Relaxed crystal structures

KNaMoO2F4 (P4/nmm), relaxed in r2SCAN+rVV10:
{"group": "P4/nmm", "origin": 2, "cell": {"a": 5.896, "c": 8.252}, "sites": [["K", "2a", 0.75, 0.25, 0], ["Na", "2c", 0.25, 0.25, 0.2737], ["Mo", "2c", 0.25, 0.25, 0.7583], ["O", "2c", 0.25, 0.25, 0.5466], ["O", "2c", 0.25, 0.25, 0.9795], ["F", "8j", 0.0186, 0.0186, 0.7667]]}

CsMoO3F (P-421m), relaxed in r2SCAN+rVV10:
{"group": "P-42_1m", "cell": {"a": 7.728, "c": 6.531}, "sites": [["Cs", "2b", 0, 0, 0.5], ["Cs", "2c", 0, 0.5, 0.4386], ["Mo", "4e", 0.2782, 0.7782, 0.0169], ["O", "8f", 0.4999, 0.7486, 0.956], ["O", "4e", 0.2803, 0.7803, 0.2819], ["F", "4e", 0.2107, 0.7107, 0.7274]]}

CsMoO3F (P4bm), relaxed in r2SCAN+rVV10:
{"group": "P4bm", "cell": {"a": 7.776, "c": 6.574}, "sites": [["Cs", "2a", 0, 0, 0.52], ["Cs", "2b", 0.5, 0, 0.5207], ["Mo", "4c", 0.2761, 0.7761, 0.0111], ["O", "8d", 0.5012, 0.7516, -0.0182], ["O", "4c", 0.2487, 0.7487, 0.2706], ["F", "4c", 0.2449, 0.7449, 0.7047]]}

Cs2NaMo3O9F3 (R3), relaxed in r2SCAN+rVV10:
{"group": "R3", "cell": {"a": 7.391, "c": 18.373}, "sites": [["Cs", "3a", 0, 0, 0.38], ["Cs", "3a", 0, 0, 0.623], ["Na", "3a", 0, 0, 0.001], ["Mo", "9b", 0.3368, 0.2036, 0.1667], ["O", "9b", 0.1194, 0.2461, 0.1631], ["O", "9b", 0.5474, 0.4614, 0.1485], ["O", "9b", 0.3643, 0.1832, 0.2592], ["F", "9b", 0.3082, 0.1491, 0.0568]]}

FrMoO3F (P4bm), relaxed in r2SCAN+rVV10:
{"group": "P4bm", "cell": {"a": 7.836, "c": 6.647}, "sites": [["Fr", "2a", 0, 0, 0.519], ["Fr", "2b", 0.5, 0, 0.52], ["Mo", "4c", 0.2765, 0.7765, 0.0154], ["O", "8d", 0.4998, 0.7517, 0.9882], ["O", "4c", 0.2477, 0.7477, 0.2717], ["F", "4c", 0.2437, 0.7437, 0.7143]]}

KTaMoO6 (P4bm), relaxed in r2SCAN+rVV10:
{"group": "P4bm", "cell": {"a": 7.837, "c": 7.852}, "sites": [["K", "2a", 0, 0, 0.005], ["K", "2b", 0.5, 0, -0.001], ["Mo", "4c", 0.2749, 0.7749, 0.2613], ["Ta", "4c", 0.2441, 0.7441, 0.7384], ["O", "8d", 0.4981, 0.7515, 0.2642], ["O", "8d", 0.4966, 0.7499, 0.7707], ["O", "4c", 0.2455, 0.7455, 0.0316], ["O", "4c", 0.2414, 0.7414, 0.5003]]}

CsMoO3F (P-421m), relaxed in PBEsol:
{"group": "P-42_1m", "cell": {"a": 7.729, "c": 6.563}, "sites": [["Cs", "2b", 0, 0, 0.5], ["Cs", "2c", 0, 0.5, 0.44], ["Mo", "4e", 0.2773, 0.7773, 0.0175], ["O", "8f", 0.5002, 0.7493, 0.9605], ["O", "4e", 0.2775, 0.7775, 0.2822], ["F", "4e", 0.2132, 0.7132, 0.7274]]}

FrMoO3F (P41), relaxed in r2SCAN+rVV10:
{"group": "P4_1", "cell": {"a": 3.927, "c": 26.537}, "sites": [["Fr", "4a", 0.5151, 0.501, 0.13], ["Mo", "4a", 0.0617, 0.046, 0.004], ["O", "4a", 0.5075, -0.0011, 0.9972], ["O", "4a", 0.0146, 0.4917, 0.9972], ["O", "4a", 1.0051, 0.989, 0.0682], ["F", "4a", 0.9917, 0.9763, 0.9288]]}

FrMoO3F (Cmm2), relaxed in r2SCAN+rVV10:
{"group": "Cmm2", "cell": {"a": 11.03, "b": 11.031, "c": 6.663}, "sites": [["Fr", "2a", 0, 0, 0.48], ["Fr", "2b", 0, 0.5, 0.568], ["Fr", "4c", 0.25, 0.25, 0.5297], ["Mo", "4d", 0.2775, 0, 0.0227], ["Mo", "4e", 0, 0.2264, 0.0322], ["O", "8f", 0.3744, 0.1246, 0.9712], ["O", "8f", 0.1246, 0.1252, 0.0318], ["O", "4d", 0.2713, 0, 0.2822], ["O", "4e", 0, 0.2767, 0.2788], ["F", "4d", 0.2217, 0, 0.7316], ["F", "4e", 0, 0.2357, 0.7275]]}

CsMoO3F (I-42m), relaxed in r2SCAN+rVV10:
{"group": "I-42m", "cell": {"a": 7.788, "c": 13.092}, "sites": [["Cs", "2a", 0, 0, 0], ["Cs", "2b", 0, 0, 0.5], ["Cs", "4c", 0, 0.5, 0], ["Mo", "8i", 0.2753, 0.2753, 0.2623], ["O", "16j", 0.5002, 0.2512, 0.2501], ["O", "8i", 0.2469, 0.2469, 0.3928], ["F", "8i", 0.2417, 0.2417, 0.1098]]}

KNbMoO6 (P4bm), relaxed in r2SCAN+rVV10:
{"group": "P4bm", "cell": {"a": 7.796, "c": 8.058}, "sites": [["K", "2a", 0, 0, 0.005], ["K", "2b", 0.5, 0, 0.9997], ["Mo", "4c", 0.2745, 0.7745, 0.2638], ["Nb", "4c", 0.2384, 0.7384, 0.7305], ["O", "8d", 0.4989, 0.7512, 0.2714], ["O", "8d", 0.4972, 0.7501, 0.7741], ["O", "4c", 0.2452, 0.7452, 0.0446], ["O", "4c", 0.2399, 0.7399, 0.5037]]}

KNbMoO6 (P4bm), relaxed in PBEsol:
{"group": "P4bm", "cell": {"a": 7.772, "c": 8.125}, "sites": [["K", "2a", 0, 0, 0.005], ["K", "2b", 0.5, 0, 0.9996], ["Mo", "4c", 0.2738, 0.7738, 0.2668], ["Nb", "4c", 0.2403, 0.7403, 0.7307], ["O", "8d", 0.4997, 0.7511, 0.2753], ["O", "8d", 0.4972, 0.75, 0.7757], ["O", "4c", 0.2453, 0.7453, 0.0493], ["O", "4c", 0.2409, 0.7409, 0.5066]]}

KNbMoO6 (Cc), relaxed in r2SCAN+rVV10:
{"group": "Cc", "cell": {"a": 10.625, "b": 9.958, "c": 7.285, "beta": 132.69}, "sites": [["K", "4a", 0, 0.1551, 0], ["Nb", "4a", 0.1286, 0.4798, 0.8838], ["Mo", "4a", 0.3404, 0.2363, 0.822], ["O", "4a", 0.1391, 0.1644, 0.6271], ["O", "4a", 0.1412, 0.4281, 0.1481], ["O", "4a", 0.3154, 0.3659, 0.9954], ["O", "4a", 0.3154, 0.3726, 0.6356], ["O", "4a", 0.4545, 0.1363, 0.1383], ["O", "4a", 0.458, 0.1276, 0.7805]]}

KNbMoO6 (P41), relaxed in r2SCAN+rVV10:
{"group": "P4_1", "cell": {"a": 7.242, "c": 10.743}, "sites": [["K", "4a", 0.7992, 0.2762, 0.586], ["Mo", "4a", 0.9987, 0.2564, 0.0031], ["Nb", "4a", 0.4774, 0.2564, 0.0118], ["O", "4a", 0.745, 0.247, 0.9815], ["O", "4a", 0.7596, 0.2281, 0.337], ["O", "4a", 0.9278, 0.0467, 0.1485], ["O", "4a", 0.9351, 0.4304, 0.1516], ["O", "4a", 0.551, 0.0498, 0.1577], ["O", "4a", 0.5412, 0.4258, 0.165]]}
